Relaxed structures: amorphous SiO2/HfO2 with an oxide layer of 50% Ac and 50% Pm

Each slab has the added oxide between SiO2 below and HfO2 above. Learned potentials melted, quenched and relaxed it. DFT then relaxed only its middle, for up to 12 steps.

A slab (Ac4Hf24O108Pm4Si24), relaxed in r2SCAN:
164
Lattice="10.5 0 0 0 10.5 0 0 0 30" pbc="T T F"
O 8.34 2.939 5.34
O 9.342 5.638 5.58
O 2.795 9.296 5.771
O 4.373 0.968 5.928
O 0.444 3.66 5.939
O 0.24 7.899 5.904
Si 9.357 4.074 6.026
O 2.63 5.498 6.045
O 7.881 7.636 6.301
Si 9.432 7.019 6.447
O 5.598 9.187 6.351
O 2.979 3.093 6.545
O 5.832 3.13 6.469
Si 4.148 9.952 6.476
O 5.072 6.774 6.638
Si 1.552 8.604 6.643
Si 7.42 2.819 6.749
Si 1.805 4.212 6.67
Si 4.413 2.364 6.777
Si 6.339 7.835 6.915
Si 3.541 6.37 7.093
O 8.438 3.956 7.425
O 2.469 7.542 7.508
O 0.802 9.751 7.507
O 7.462 1.465 7.682
O 9.897 6.681 7.988
O 1.189 4.68 8.127
O 3.784 10.035 8.068
O 4.423 2.023 8.365
O 3.766 5.393 8.368
O 6.7 7.83 8.492
Si 0.62 0.262 8.746
O 9.77 1.144 8.733
O 1.883 1.278 8.747
Si 3.447 0.871 8.93
Si 0.252 5.694 8.988
Si 8.202 1.289 9.136
O 7.692 2.671 9.839
O 9.67 4.912 9.915
Si 4.218 5.46 9.918
O 5.782 5.858 9.977
Si 6.55 7.288 10.035
O 0.764 9.834 10.043
O 1.01 6.557 10.095
O 8.029 0.151 10.292
O 3.815 0.549 10.451
O 3.394 6.666 10.591
O 8.03 6.956 10.606
O 4.036 4.025 10.682
Si 8.922 5.692 11.132
O 5.838 8.252 11.136
Si 7.563 3.008 11.404
Si 1.966 6.789 11.379
Si 0.909 9.691 11.628
O 7.981 4.51 11.783
Si 8.501 0.331 11.886
Si 3.519 0.555 12.028
O 6.07 2.835 11.983
O 1.511 8.241 11.957
O 8.635 1.976 12.11
Si 4.554 3.426 12.119
O 9.915 10.004 12.198
O 1.945 0.249 12.291
O 9.77 6.241 12.349
O 3.78 2.058 12.595
O 2.104 5.774 12.654
Si 5.238 8.408 12.682
O 4.488 9.938 12.722
O 4.104 7.297 12.945
O 7.487 10.234 12.897
O 4.407 4.599 13.21
Si 3.484 5.932 13.608
Pm 8.574 7.893 13.593
O 6.273 8.298 13.883
Ac 9.652 4.095 14.173
Pm 5.988 0.398 14.674
O 8.592 6.135 14.986
O 10.01 8.328 15.134
O 10.077 1.963 15.212
O 3.309 6.073 15.159
O 7.708 3.302 15.343
O 7.851 0.159 15.898
O 4.639 9.71 16.017
Ac 0.696 10.301 16.097
O 2.463 1.486 16.194
O 0.285 4.827 16.189
O 5.545 1.788 16.393
Hf 10.001 6.65 16.425
Hf 8.549 1.943 16.485
Pm 3.499 7.678 16.882
Ac 6.029 4.166 17.207
O 1.133 7.579 17.157
Hf 3.987 0.814 17.274
Pm 1.541 3.23 17.538
Ac 7.19 8.846 17.493
O 5.578 6.912 17.721
O 10.265 1.595 17.783
O 3.878 3.457 17.897
O 9.713 9.465 17.89
O 2.555 9.607 17.905
O 8.733 6.869 17.96
O 8.089 3.094 18.154
O 5.019 10.093 18.742
O 3.375 6.512 18.845
O 2.823 1.44 18.961
Hf 0.514 8.3 19.072
O 7.59 0.066 19.247
Hf 9.623 0.491 19.32
O 0.3 6.33 19.515
O 5.863 2.963 19.643
O 1.969 4.06 19.643
O 6.867 5.374 19.671
Hf 5.27 6.672 19.737
Hf 3.844 3.01 19.898
O 6.849 8.046 19.935
O 0.862 10.308 19.905
Hf 8.602 6.571 20.025
Hf 2.903 10.051 19.981
Hf 7.773 3.346 20.15
Hf 2.147 5.973 20.292
O 2.048 8.143 20.278
Hf 6.07 9.98 20.425
O 9.488 8.34 20.555
O 9.117 1.804 20.665
O 9.144 4.762 20.704
O 4.182 5.031 20.706
O 4.496 8.527 20.703
O 4.392 1.037 20.785
O 2.779 3.104 22.324
O 8.031 3.104 22.314
O 2.781 6.603 22.326
O 8.032 6.604 22.314
O 2.779 10.106 22.325
O 8.03 10.105 22.315
O 0.058 3.101 22.515
O 5.305 3.1 22.52
O 0.059 6.601 22.513
O 5.306 6.599 22.518
O 0.057 10.099 22.516
O 5.305 10.1 22.52
Hf 4.192 1.35 22.812
Hf 9.444 1.35 22.8
Hf 4.192 4.849 22.811
Hf 9.444 4.85 22.799
Hf 4.194 8.349 22.81
Hf 9.445 8.35 22.799
Hf 1.527 3.099 23.907
Hf 6.781 3.099 23.901
Hf 1.527 6.599 23.907
Hf 6.781 6.599 23.901
Hf 1.528 10.099 23.908
Hf 6.781 10.098 23.902
O 0.381 1.35 24.328
O 5.635 1.349 24.333
O 2.822 1.353 24.284
O 8.075 1.352 24.272
O 2.822 4.85 24.283
O 5.634 4.849 24.332
O 0.38 4.851 24.329
O 8.074 4.852 24.27
O 0.38 8.348 24.329
O 5.634 8.349 24.332
O 2.822 8.352 24.281
O 8.073 8.351 24.269

A slab (Ac4Hf24O108Pm4Si24), relaxed in r2SCAN:
164
Lattice="10.5 0 0 0 10.5 0 0 0 29" pbc="T T F"
O 6.88 1.986 5.089
O 9.453 3.037 5.079
O 0.9 5.006 5.183
O 8.8 5.603 5.304
O 7.811 8.13 5.324
O 8.746 0.333 5.462
O 3.539 5.602 5.481
O 6.226 5.941 5.583
O 4.389 0.881 5.742
Si 8.409 1.913 5.665
Si 9.922 4.499 5.699
O 1.839 7.519 5.693
O 4.967 3.49 5.788
Si 2.026 5.938 5.946
Si 7.684 6.596 5.926
Si 5.539 1.998 6.012
O 10.185 8.838 6.012
O 2.057 10.131 5.994
Si 4.941 5.082 6.099
Si 8.664 9.329 6.073
Si 1.22 8.806 6.436
Si 3.386 0.126 6.783
O 8.416 2.32 7.236
O 10.035 4.465 7.328
O 1.813 5.718 7.547
O 7.998 6.759 7.54
O 3.985 9.291 7.469
O 5.978 1.661 7.558
O 8.048 9.364 7.593
O 4.933 5.23 7.703
O 3.024 1.074 8.027
O 1.68 3.224 8.125
O 1.264 8.725 8.057
Si 0.859 4.606 8.242
O 5.887 7.891 8.252
Si 7.259 2.281 8.352
Si 7.469 8.053 8.392
Si 4.512 8.521 8.77
Si 2.795 2.367 8.922
O 10.118 10.48 8.931
O 6.726 3.681 9.002
Si 5.247 4.403 9.041
O 4.146 3.235 9.197
Si 10.422 8.883 9.189
O 8.878 8.121 9.409
O 3.654 7.353 9.457
O 7.786 1.334 9.553
O 0.387 4.867 9.787
Si 9.377 1.047 9.881
O 10.102 2.467 9.908
O 4.903 9.622 9.911
O 5.256 5.411 10.312
O 2.345 1.821 10.357
O 0.512 8.579 10.67
Si 4.161 6.562 10.813
Si 10.316 3.77 10.881
O 7.095 9.376 11.337
O 9.398 0.408 11.354
Si 5.461 9.27 11.403
O 2.986 5.914 11.612
O 5.045 7.696 11.66
O 9.016 3.982 11.801
Si 2.334 2.297 11.908
O 1.049 3.405 11.956
Si 0.084 8.124 12.187
Si 8.278 10.069 12.22
O 10.246 6.548 12.347
O 3.709 2.925 12.402
Ac 5.948 2.283 12.514
O 4.89 10.332 12.459
O 1.861 1.068 12.837
O 9.259 8.911 12.827
O 7.739 0.726 13.161
Pm 8.21 5.747 13.224
O 1.305 8.365 13.191
Pm 1.784 5.915 13.457
Ac 10.304 1.789 13.969
O 5.942 4.982 14.054
O 7.094 7.524 14.077
Ac 3.088 9.735 14.099
O 3.507 7.213 14.21
O 6.044 2.215 14.83
O 0.979 4.138 14.835
Hf 5.323 6.956 14.849
O 8.669 3.094 15.19
O 9.058 5.928 15.215
O 8.721 0.143 15.586
O 1.217 0.743 15.676
Hf 5.356 3.959 15.712
O 5.327 8.823 15.704
Pm 8.402 8.371 15.851
O 3.535 3.432 15.953
Hf 7.598 1.624 16.105
O 3.664 0.301 16.361
O 5.156 5.895 16.52
Hf 1.748 4.006 16.62
Hf 8.802 4.575 16.609
O 10.372 8.065 16.831
Si 2.197 0.659 16.926
O 6.844 3.709 17.047
O 2.287 5.705 17.294
O 6.062 1.211 17.379
Hf 5.233 9.863 17.371
O 10.398 3.941 17.623
O 8.078 6.079 17.741
O 2.035 2.063 17.825
O 7.189 9.216 17.753
O 8.422 2.148 18.032
O 1.931 9.899 17.974
Hf 0.36 8.616 18.549
O 4.365 8.518 18.618
Ac 3.959 6.041 18.805
Hf 6.585 2.52 18.906
O 9.723 10.272 18.927
O 4.684 3.491 18.962
O 4.239 0.659 19.185
Pm 10.388 2.135 19.16
Hf 7.993 9.459 19.52
Hf 8.146 6.156 19.64
O 9.373 7.76 19.624
Hf 3.191 2.397 19.67
Hf 3.119 9.605 19.729
O 1.81 3.828 19.92
O 7.266 4.24 19.939
O 1.873 7.908 19.854
O 7.026 0.705 19.987
O 6.854 7.6 20.004
O 1.773 0.758 20.097
O 0.055 2.417 21.616
O 5.306 2.422 21.624
O 0.054 5.921 21.616
O 5.306 5.922 21.623
O 0.056 9.422 21.62
O 5.307 9.425 21.623
O 2.586 2.424 21.811
O 7.835 2.425 21.817
O 2.585 5.922 21.816
O 7.835 5.926 21.823
O 2.587 9.421 21.814
O 7.836 9.427 21.818
Hf 1.471 0.672 22.097
Hf 6.721 0.675 22.107
Hf 1.473 4.171 22.098
Hf 6.723 4.175 22.108
Hf 1.473 7.672 22.099
Hf 6.724 7.676 22.106
Hf 4.057 2.422 23.206
Hf 9.311 2.422 23.204
Hf 4.059 5.921 23.207
Hf 9.313 5.922 23.207
Hf 4.059 9.422 23.206
Hf 9.31 9.424 23.206
O 0.108 0.673 23.576
O 2.914 0.674 23.622
O 5.356 0.672 23.583
O 8.165 0.675 23.631
O 0.109 4.17 23.573
O 2.914 4.172 23.628
O 5.357 4.173 23.582
O 8.167 4.173 23.634
O 0.109 7.667 23.575
O 2.914 7.673 23.629
O 5.357 7.672 23.579
O 8.167 7.678 23.633

A slab (Ac4Hf24O108Pm4Si24), relaxed in r2SCAN:
164
Lattice="10.5 0 0 0 10.5 0 0 0 30" pbc="T T F"
O 8.882 0.385 5.254
O 0.942 1.291 5.348
O 3.593 0.827 5.481
O 0.524 9.231 5.477
O 6.196 0.616 5.566
O 0.556 6.672 5.708
Si 10.387 0.167 5.834
O 7.774 2.646 6.047
O 2.601 3.229 5.989
Si 7.65 1.052 6.1
Si 2.325 1.642 6.09
O 9.667 4.363 6.205
O 2.803 8.039 6.213
Si 1.197 8.036 6.329
O 5.389 7.23 6.396
Si 4.857 0.524 6.465
O 7.023 5.058 6.47
Si 8.195 3.984 6.826
O 4.294 5.002 6.801
Si 0.125 5.529 6.775
Si 5.708 5.776 7.058
Si 4.173 8.086 7.074
Si 2.924 4.26 7.205
O 4.696 9.592 7.166
O 10.269 0.291 7.444
O 1.544 5.079 7.435
O 7.701 0.554 7.652
O 2.305 1.253 7.693
O 4.858 1.587 7.723
O 9.619 6.216 7.869
O 0.794 8.129 7.927
O 8.791 8.791 8.349
O 8.339 3.732 8.423
Si 8.999 10.402 8.354
Si 3.509 1.893 8.6
O 3.242 3.494 8.61
O 5.988 5.991 8.646
O 3.883 7.493 8.568
Si 9.894 7.629 8.605
Si 4.92 6.743 9.614
O 9.519 0.219 9.838
O 3.367 1.18 10.047
Si 8.189 3.933 10.072
O 10.176 7.539 10.184
O 9.235 5.126 10.462
O 3.984 5.779 10.525
O 5.771 7.699 10.595
O 8.923 2.607 10.679
O 6.763 4.132 10.714
O 1.335 5.524 10.732
Pm 1.609 9.811 10.839
Si 10.355 6.103 10.997
Si 9.402 1.188 11.161
O 2.446 7.852 11.276
Si 2.646 6.276 11.372
Si 3.56 1.5 11.722
O 0.335 1.082 11.848
O 8.307 0.453 12.089
O 5.134 1.456 12.108
O 2.949 2.902 12.142
Si 6.261 7.606 12.149
O 7.757 6.933 12.239
O 2.86 0.185 12.338
O 10.288 6.571 12.546
O 6.521 9.176 12.605
Ac 5.27 4.178 12.685
O 2.894 5.628 12.824
O 5.319 6.839 13.141
Si 7.917 9.835 13.145
Si 8.968 7.072 13.321
O 9.031 8.722 13.569
Pm 0.882 2.768 13.677
O 9.372 3.878 13.806
Hf 5.491 0.636 13.968
O 7.409 0.045 14.498
Si 2.79 5.695 14.469
O 6.854 4.647 14.603
O 5.461 2.385 14.705
O 8.802 6.324 14.729
Si 8.466 4.654 14.862
O 1.554 4.765 14.908
O 4.388 9.947 14.902
O 4.141 4.897 15.001
O 2.738 7.157 15.083
O 2.426 2.288 15.202
O 10.348 1.443 15.429
Ac 5.145 7.537 15.751
Ac 2.216 0.041 16.158
Hf 5.705 3.773 16.217
O 0.409 8.916 16.195
Pm 8.902 9.737 16.238
O 8.581 4.068 16.386
Hf 2.346 3.709 16.663
Hf 9.913 2.583 17.041
O 7.375 8.266 17.22
O 3.738 8.615 17.238
O 4.13 2.974 17.341
O 0.559 4.337 17.295
O 5.813 5.514 17.393
Ac 1.258 7.026 17.407
O 3.101 5.513 17.533
O 8.749 0.907 17.604
O 6.581 2.748 17.605
O 1.413 2.059 17.799
O 5.235 0.28 18.28
O 1.865 9.531 18.644
Pm 7.657 4.319 18.929
O 9.101 6.256 18.931
Hf 5.018 2.139 18.992
Hf 4.483 5.605 19.015
Hf 3.942 9.485 19.01
O 9.507 2.72 19.09
Hf 7.793 7.893 19.1
O 9.389 9.295 19.227
Hf 8.677 0.862 19.619
O 5.558 4.071 19.701
O 3.745 7.473 19.662
O 3.261 0.881 19.809
Hf 1.235 2.626 19.814
O 3.024 3.874 19.779
O 6.592 6.436 19.929
O 0.801 7.398 20.048
O 6.998 2.02 20.066
O 6.953 9.413 20.11
Hf 0.706 9.414 20.166
O 0.164 0.865 20.333
O 0.45 4.29 20.479
Hf 10.119 5.983 20.628
O 4.59 9.397 21.198
O 4.695 2.329 21.283
O 4.608 5.82 21.319
O 8.185 4.399 21.544
O 8.436 7.418 21.553
O 8.185 0.567 21.705
Hf 3.661 4.085 21.749
O 2.14 9.377 21.721
Hf 3.709 0.649 21.818
O 2.18 2.342 21.769
Hf 3.7 7.549 21.778
O 2.22 5.92 21.85
Hf 6.613 2.381 22.05
Hf 6.612 5.885 22.049
Hf 6.613 9.382 22.053
O 5.723 0.632 22.675
O 10.198 2.372 22.706
O 5.724 4.133 22.668
O 10.197 5.878 22.709
O 5.722 7.632 22.676
O 10.197 9.376 22.717
Hf 9.135 0.63 23.422
Hf 9.136 4.131 23.409
Hf 9.135 7.631 23.418
O 2.775 0.628 23.595
Hf 1.448 2.377 23.642
O 2.777 4.132 23.594
Hf 1.449 5.879 23.644
O 2.779 7.631 23.606
Hf 1.45 9.376 23.648
O 7.921 2.38 23.769
O 7.919 5.875 23.765
O 7.918 9.376 23.775
O 0.409 0.631 24.491
O 0.41 4.126 24.482
O 0.408 7.625 24.489

A slab (Ac4Hf24O108Pm4Si24), relaxed in r2SCAN:
164
Lattice="10.5 0 0 0 10.5 0 0 0 30" pbc="T T F"
O 8.595 2.858 5.444
O 0.786 3.398 5.62
O 10.207 0.818 5.708
O 5.875 2.416 5.766
O 2.65 5.409 5.783
O 3.262 2.797 5.919
Si 10.053 2.413 6.046
O 3.583 8.041 5.992
O 1.741 9.798 5.984
O 4.184 0.282 6.205
Si 7.246 3.088 6.345
Si 2.167 3.931 6.324
Si 4.482 1.883 6.45
O 9.866 8.601 6.403
Si 0.245 10.005 6.519
O 7.181 4.684 6.628
O 5.073 6.066 6.556
Si 3.532 6.531 6.596
O 7.477 7.368 6.594
Si 3.209 9.513 6.58
Si 6.567 6.095 7.131
Si 8.673 8.107 7.427
O 10.048 2.59 7.656
O 7.49 2.323 7.755
O 4.572 2.184 8.039
O 2.063 4.099 7.958
O 2.935 6.519 8.117
O 0.291 10.341 8.109
O 3.147 9.309 8.182
O 8.343 9.506 8.221
Si 8.811 2.454 8.677
O 8.938 7.068 8.696
O 6.499 6.269 8.752
Si 2.335 5.307 9.029
Si 9.527 10.202 9.118
O 8.971 1.141 9.59
Si 4.968 1.857 9.569
O 4.849 0.221 9.705
O 9.136 3.679 9.714
O 0.822 5.309 9.684
Si 7.622 6.949 9.743
Si 3.514 9.794 9.698
O 6.278 2.55 10.097
O 2.284 0.225 10.337
O 3.257 5.059 10.32
O 7.081 8.426 10.287
O 3.671 2.42 10.408
Si 0.108 4.037 10.382
O 1.021 2.69 10.526
O 9.921 9.455 10.492
O 3.814 8.499 10.623
Si 2.311 1.75 10.921
O 7.829 6.048 11.008
Ac 7.383 3.903 11.705
O 10.482 7.247 11.702
Si 6.962 9.017 11.792
O 10.109 4.532 11.856
Si 3.247 5.221 11.941
O 6.755 0.137 12.019
Si 9.938 8.752 11.95
O 4.34 6.37 12.224
Si 4.157 8.004 12.157
O 8.375 8.65 12.541
O 2.472 1.749 12.566
O 1.81 5.599 12.564
Si 0.218 5.909 12.571
O 5.684 8.426 12.575
O 3.801 3.955 12.747
O 5.611 2.423 12.927
O 2.997 8.435 13.12
O 0.183 9.474 13.165
Si 6.025 0.846 13.296
Si 3.9 2.339 13.306
O 4.407 0.57 13.564
O 7.584 4.395 14.037
O 10.021 6.056 13.999
Pm 2.178 10.095 14.269
O 6.857 0.781 14.651
O 3.685 2.615 14.904
Ac 5.392 4.594 15.116
Ac 9.417 8.483 15.269
Hf 8.89 5.011 15.453
O 3.893 9.335 15.675
O 1.315 8.665 15.914
O 9.665 3.317 16.045
O 9.97 0.025 16.144
Pm 4.755 0.815 16.224
O 4.681 6.559 16.189
O 7.255 5.551 16.417
Pm 8.282 1.484 16.558
O 9.77 6.504 16.581
Hf 3.191 7.769 16.609
O 2.245 0.867 16.711
O 6.11 2.809 16.739
O 2.01 5.92 16.946
Ac 1.36 3.203 17.204
O 6.693 10.299 17.195
Hf 0.977 10.112 17.658
Pm 6.009 6.415 18.121
Hf 0.599 6.651 18.109
O 2.04 8.272 18.287
O 4.552 8.354 18.338
O 10.001 8.554 18.294
O 10.396 1.267 18.36
O 4.581 4.582 18.378
O 4.888 1.222 18.617
O 10.417 4.766 18.553
Hf 6.016 3.08 18.731
O 7.816 2.158 18.816
Hf 6.114 9.773 18.972
O 7.19 8.026 19.141
O 7.216 4.723 19.307
O 2.451 3.036 19.502
O 2.244 10.376 19.498
O 2.16 6.348 19.846
Hf 3.43 1.306 20.041
Hf 9.208 1.258 19.979
Hf 3.444 4.809 20.032
Hf 9.057 4.752 19.981
Hf 3.296 8.193 19.955
Hf 8.927 8.523 19.988
O 7.722 10.294 20.03
O 4.65 6.588 20.444
O 9.75 6.63 20.375
O 4.87 3.073 20.538
O 4.678 9.947 20.528
O 9.914 3.056 20.59
O 10.171 10.042 20.581
O 3.566 1.309 22.157
O 8.816 1.315 22.151
O 3.562 4.812 22.155
O 8.811 4.814 22.152
O 3.565 8.313 22.158
O 8.814 8.306 22.155
O 6.094 1.309 22.344
O 6.089 4.809 22.345
O 6.091 8.31 22.346
O 0.842 1.308 22.353
O 0.84 4.809 22.358
O 0.842 8.303 22.356
Hf 4.976 3.058 22.636
Hf 10.227 3.058 22.639
Hf 4.975 6.559 22.635
Hf 10.225 6.556 22.645
Hf 4.975 10.059 22.639
Hf 10.229 10.056 22.638
Hf 2.313 1.306 23.743
Hf 7.563 1.309 23.735
Hf 2.314 4.807 23.744
Hf 7.56 4.808 23.736
Hf 2.313 8.305 23.745
Hf 7.561 8.308 23.737
O 3.606 3.058 24.109
O 8.854 3.061 24.108
O 3.609 6.559 24.111
O 8.855 6.558 24.116
O 3.607 10.061 24.114
O 8.855 10.062 24.105
O 1.165 3.057 24.169
O 6.413 3.059 24.162
O 1.166 6.556 24.175
O 6.413 6.559 24.16
O 1.164 10.055 24.168
O 6.414 10.059 24.163

A slab (Ac4Hf24O108Pm4Si24), relaxed in r2SCAN:
164
Lattice="10.5 0 0 0 10.5 0 0 0 30" pbc="T T F"
O 8.186 3.61 5.432
O 2.804 2.815 5.451
O 5.684 2.677 5.598
O 4.209 0.537 5.662
O 9.304 6.249 5.689
O 7.726 0.898 5.816
O 0.268 4.088 5.772
O 0.856 7.983 5.873
Si 4.201 2.12 6.024
Si 7.235 2.443 6.106
Si 9.264 4.665 6.105
O 8.827 8.846 6.115
O 6.186 9.282 6.094
O 3.549 8.567 6.181
Si 1.425 3.113 6.342
Si 9.853 7.605 6.425
Si 4.667 9.713 6.482
Si 7.643 9.903 6.508
O 0.707 1.694 6.736
Si 2.077 8.446 6.857
O 1.689 9.894 7.462
O 4.124 2.274 7.63
O 7.365 2.613 7.729
O 1.978 3.761 7.728
O 8.797 4.752 7.66
Si 0.971 0.713 8.019
O 2.145 7.383 8.09
O 10.065 7.369 8.051
O 4.688 10.034 8.071
O 7.71 10.076 8.118
Si 2.926 2.761 8.597
Si 7.881 3.848 8.646
O 10.11 0.345 8.782
O 1.993 1.491 9.026
Si 0.854 7.152 9.054
Si 8.705 10.394 9.335
O 9.226 3.405 9.527
O 6.802 4.488 9.626
O 0.563 5.622 9.62
Si 4.979 10.226 9.68
O 7.287 6.868 9.986
O 5.588 1.194 10.1
O 8.796 8.984 10.089
O 6.054 9.095 10.119
O 3.102 3.306 10.175
Si 10.129 4.487 10.345
O 0.923 8.122 10.332
O 8.153 0.97 10.366
Si 7.404 8.34 10.581
O 3.635 10.023 10.591
Si 7.375 5.496 10.81
Si 6.823 1.394 11.199
O 0.651 3.618 11.248
O 8.936 5.211 11.225
Si 2.03 2.793 11.419
O 1.753 1.207 11.498
O 2.792 6.941 11.778
Si 1.519 7.86 11.828
Si 2.839 0.055 11.918
O 7.16 2.781 11.872
O 6.493 5.514 12.144
O 7.586 8.333 12.182
O 6.513 0.285 12.345
Ac 4.08 5.135 12.479
O 1.818 9.366 12.461
O 2.703 3.178 12.839
O 0.323 7.387 12.854
O 3.726 0.608 13.113
Si 6.973 9.479 13.154
Pm 7.61 4.08 13.646
O 5.671 8.742 13.769
O 5.266 3.219 13.921
O 9.525 5.295 14.084
Si 0.2 6.354 14.194
O 8.088 9.934 14.224
Pm 10.473 9.592 14.348
O 1.702 5.771 14.448
Hf 3.851 2.112 14.477
O 4.486 5.767 14.809
Hf 5.382 7.492 15.207
O 10.424 7.555 15.325
O 1.818 0.28 15.515
O 7.513 3.279 15.788
O 4.714 0.869 15.885
O 3.682 8.1 15.86
O 3.124 3.439 16.027
Hf 2.834 5.379 16.092
O 7.148 6.39 16.05
O 9.62 0.071 16.184
Ac 7.287 0.715 16.365
O 6.378 8.737 16.58
Hf 3.428 9.916 16.65
O 1.02 5.351 17.173
Si 7.27 7.552 17.244
Hf 0.7 0.594 17.26
Hf 7.256 4.418 17.339
O 0.411 2.508 17.394
O 1.735 9.035 17.432
Pm 0.173 7.45 17.632
O 3.889 5.593 17.885
O 8.53 8.245 17.963
O 2.612 0.869 18.171
O 5.755 3.397 18.151
O 8.927 5.662 18.214
Pm 3.454 2.979 18.349
O 8.458 3.176 18.359
Hf 10.387 4.09 18.398
O 6.512 6.654 18.39
O 4.374 9.417 18.418
O 10.465 10.002 18.895
O 7.136 0.11 18.998
O 1.633 3.882 19.436
Hf 4.901 6.053 19.565
O 1.661 6.937 19.599
Ac 2.189 9.415 19.872
Hf 5.593 9.581 19.918
Hf 8.781 9.689 19.948
Hf 8.161 6.445 20.049
Ac 7.026 2.438 20.169
O 6.67 5.083 20.25
O 7.136 8.254 20.314
O 9.996 4.857 20.509
O 4.828 0.822 20.59
O 3.873 4.664 20.55
O 4.421 7.852 20.553
O 9.659 7.892 20.614
O 9.19 0.965 20.704
Hf 1.666 5.408 20.683
O 3.001 2.712 22.252
O 8.252 2.72 22.255
O 3.006 6.218 22.251
O 8.254 6.217 22.257
O 3.005 9.724 22.255
O 8.256 9.717 22.256
O 5.53 2.716 22.449
O 0.282 6.216 22.445
O 5.534 9.718 22.446
O 0.28 2.718 22.451
O 5.532 6.218 22.453
O 0.282 9.717 22.453
Hf 4.415 0.966 22.739
Hf 9.668 0.967 22.739
Hf 4.419 4.467 22.735
Hf 9.666 4.467 22.74
Hf 4.42 7.969 22.737
Hf 9.668 7.966 22.74
Hf 1.753 2.716 23.839
Hf 7.001 2.716 23.839
Hf 1.754 6.215 23.834
Hf 7.005 6.216 23.842
Hf 1.754 9.717 23.841
Hf 7.003 9.717 23.839
O 3.047 0.968 24.215
O 8.295 0.969 24.21
O 3.048 4.466 24.205
O 8.297 4.469 24.215
O 3.048 7.969 24.207
O 8.298 7.967 24.213
O 0.605 0.968 24.267
O 5.854 0.966 24.265
O 0.607 4.47 24.265
O 5.856 4.467 24.264
O 0.607 7.964 24.265
O 5.857 7.97 24.267

A slab (Ac4Hf24O108Pm4Si24), relaxed in r2SCAN:
164
Lattice="10.5 0 0 0 10.5 0 0 0 30" pbc="T T F"
O 7.322 1.73 5.446
O 6.641 9.567 5.525
O 9.236 10.458 5.554
O 7.495 7.1 5.711
O 0.609 8.67 5.67
O 7.77 4.581 5.763
O 1.306 0.767 5.914
Si 7.697 0.242 5.998
O 10.034 6.24 5.977
O 4.83 7.526 6.113
O 2.22 6.694 6.171
Si 0.179 10.134 6.209
Si 6.352 8.117 6.257
O 3.028 2.708 6.384
Si 7.357 3.101 6.352
Si 8.454 5.959 6.354
O 4.219 4.967 6.473
Si 0.727 7.261 6.471
Si 3.73 6.478 6.738
O 5.844 3.1 6.969
Si 1.938 1.7 7.086
Si 4.263 3.494 7.14
O 8.655 2.882 7.281
O 7.672 0.173 7.632
O 6.643 8.289 7.84
O 0.143 10.117 7.839
O 0.671 2.4 7.887
O 8.443 6.073 7.987
O 0.541 7.594 8.072
O 2.887 0.908 8.173
O 3.634 6.554 8.335
Si 9.725 2.888 8.468
Si 7.491 9.409 8.641
O 3.903 3.24 8.733
Si 0.024 8.908 8.92
O 10.012 4.357 9.103
O 8.923 8.805 9.106
O 5.079 0.972 9.289
Si 3.671 1.725 9.286
Si 8.801 5.38 9.403
O 9.446 2.004 9.828
Si 3.712 6.78 9.934
O 7.574 4.428 9.98
O 6.884 9.86 10.053
O 0.86 9.164 10.243
O 9.269 6.508 10.443
Si 5.963 0.558 10.547
O 4.499 8.13 10.455
O 2.21 6.91 10.56
O 2.923 1.611 10.686
O 4.46 5.55 10.654
O 6.74 1.888 10.98
Si 7.245 3.416 11.223
Si 1.538 8.168 11.322
Si 9.826 2.132 11.438
O 0.818 2.748 11.725
O 5.004 10.454 11.734
Si 4.32 8.944 11.863
Si 2.376 2.34 12.024
Si 9.28 7.077 11.963
O 8.627 3.141 12.067
O 3.27 3.719 12.134
O 6.024 4.059 12.063
Si 4.537 4.744 12.051
O 2.681 9.015 12.101
O 9.71 0.754 12.205
O 0.339 7.682 12.313
O 8.305 8.261 12.343
O 9.061 5.781 12.875
O 4.932 8.453 13.248
O 2.746 1.625 13.407
O 4.334 5.492 13.448
Pm 9.379 9.706 13.666
Si 8.758 5.663 14.475
Ac 4.842 0.229 14.66
O 7.72 0.24 14.848
O 5.539 2.507 14.83
Pm 3.414 3.537 14.837
O 9.57 4.271 14.804
O 7.254 5.124 14.751
Pm 7.723 2.652 14.9
Ac 5.64 6.845 14.935
O 9.038 7.15 15.118
O 0.18 9.5 15.711
O 0.745 1.942 15.802
O 1.681 4.729 15.817
O 3.347 1.573 16.236
Ac 1.228 7.141 16.227
O 2.973 9.121 16.203
O 4.261 5.456 16.345
Hf 0.103 3.709 16.421
O 5.658 9.008 16.372
Hf 1.572 0.317 16.554
Ac 8.254 9.243 16.916
O 8.749 2.489 16.978
O 9.801 5.545 17.138
Hf 4.19 9.017 17.881
O 2.784 0.071 18.26
O 0.364 0.45 18.258
O 5.621 3.926 18.35
Hf 4.322 5.58 18.274
Pm 4.087 2.092 18.391
O 2.952 7.192 18.362
O 5.497 7.295 18.396
O 5.404 0.181 18.475
O 0.184 3.486 18.516
O 0.399 7.57 18.46
Hf 9.393 1.795 18.754
O 8.219 7.646 18.847
O 8.217 0.074 18.865
O 2.899 4.332 18.947
Hf 9.556 6.118 18.929
Hf 1.608 0.196 19.995
Hf 6.631 0.431 20.021
O 7.884 2.311 19.959
O 7.944 5.363 19.958
Hf 6.666 7.204 20.016
Hf 1.658 7.604 20.05
O 2.614 1.974 20.101
Hf 1.435 3.607 20.073
Hf 6.618 3.841 20.068
O 2.933 9.092 20.193
O 0.496 5.616 20.417
O 0.127 1.935 20.54
O 5.432 2.085 20.507
O 5.362 5.585 20.482
O 5.964 9.043 20.53
O 0.36 9.083 20.58
O 1.447 0.302 22.185
O 6.697 0.303 22.175
O 1.446 3.8 22.182
O 6.694 3.805 22.175
O 1.448 7.306 22.181
O 6.696 7.302 22.173
O 4.169 0.306 22.368
O 9.422 0.303 22.375
O 4.165 3.803 22.367
O 9.42 3.805 22.375
O 4.17 7.304 22.375
O 9.418 7.306 22.369
Hf 0.037 2.054 22.667
Hf 5.285 2.055 22.654
Hf 0.033 5.557 22.66
Hf 5.282 5.553 22.657
Hf 0.037 9.054 22.666
Hf 5.285 9.055 22.654
Hf 2.704 0.303 23.766
Hf 7.949 0.302 23.761
Hf 2.699 3.802 23.765
Hf 7.946 3.803 23.761
Hf 2.699 7.303 23.765
Hf 7.946 7.303 23.76
O 1.404 2.055 24.142
O 6.653 2.056 24.128
O 1.401 5.558 24.133
O 6.649 5.554 24.132
O 1.407 9.053 24.14
O 6.653 9.055 24.129
O 3.849 2.054 24.184
O 9.094 2.053 24.188
O 3.843 5.55 24.185
O 9.091 5.556 24.184
O 3.849 9.057 24.184
O 9.095 9.051 24.188
